Relaxed crystal structures

Ba3(BO3)(PO4) (P63mc), relaxed in r2SCAN:
{"group": "P6_3mc", "cell": {"a": 5.521, "c": 14.723}, "sites": [["Ba", "2a", 0, 0, 0], ["Ba", "2b", "1/3", "2/3", 0.1214], ["Ba", "2b", "1/3", "2/3", 0.8373], ["B", "2b", "1/3", "2/3", 0.4787], ["P", "2a", 0, 0, 0.2231], ["O", "2a", 0, 0, 0.3276], ["O", "6c", 0.151, 0.849, 0.6867], ["O", "6c", 0.4785, 0.5215, 0.478]]}

BaHgO2 (R-3m), relaxed in r2SCAN:
{"group": "R-3m", "cell": {"a": 4.127, "c": 19.408}, "sites": [["Ba", "3a", 0, 0, 0], ["Hg", "3b", 0, 0, 0.5], ["O", "6c", 0, 0, 0.3988]]}

Ba2LaTaO6 (C2/m), relaxed in r2SCAN:
{"group": "C2/m", "cell": {"a": 10.534, "b": 6.095, "c": 6.168, "beta": 125.16}, "sites": [["Ba", "4i", 0.2479, 0, 0.7414], ["La", "2a", 0, 0, 0], ["Ta", "2d", 0, 0.5, 0.5], ["O", "4i", 0.2737, 0, 0.2025], ["O", "8j", 0.0391, 0.269, 0.3141]]}

Ba3(BO3)P (P63/mmc), relaxed in r2SCAN:
{"group": "P6_3/mmc", "cell": {"a": 5.515, "c": 13.618}, "sites": [["Ba", "2b", 0, 0, 0.25], ["Ba", "4f", "1/3", "2/3", 0.5989], ["B", "2c", "1/3", "2/3", 0.25], ["P", "2a", 0, 0, 0], ["O", "6h", 0.4785, 0.957, 0.25]]}

BaO (Fm-3m), relaxed in HSEsol:
{"group": "Fm-3m", "cell": {"a": 5.474}, "sites": [["Ba", "4a", 0, 0, 0], ["O", "4b", 0.5, 0.5, 0.5]]}

Ba3MgNb2O9 (P63/mmc), relaxed in r2SCAN:
{"group": "P6_3/mmc", "cell": {"a": 5.871, "c": 14.319}, "sites": [["Ba", "2b", 0, 0, 0.25], ["Ba", "4f", "1/3", "2/3", 0.0996], ["Mg", "2a", 0, 0, 0], ["Nb", "4f", "1/3", "2/3", 0.6477], ["O", "6h", 0.5167, 0.0334, 0.25], ["O", "12k", 0.1694, 0.3388, 0.5839]]}

Ba3MgSb2O9 (P63/mmc), relaxed in r2SCAN:
{"group": "P6_3/mmc", "cell": {"a": 5.859, "c": 14.462}, "sites": [["Ba", "2b", 0, 0, 0.25], ["Ba", "4f", "1/3", "2/3", 0.089], ["Mg", "2a", 0, 0, 0], ["Sb", "4f", "1/3", "2/3", 0.6511], ["O", "6h", 0.5183, 0.0366, 0.25], ["O", "12k", 0.169, 0.338, 0.5836]]}
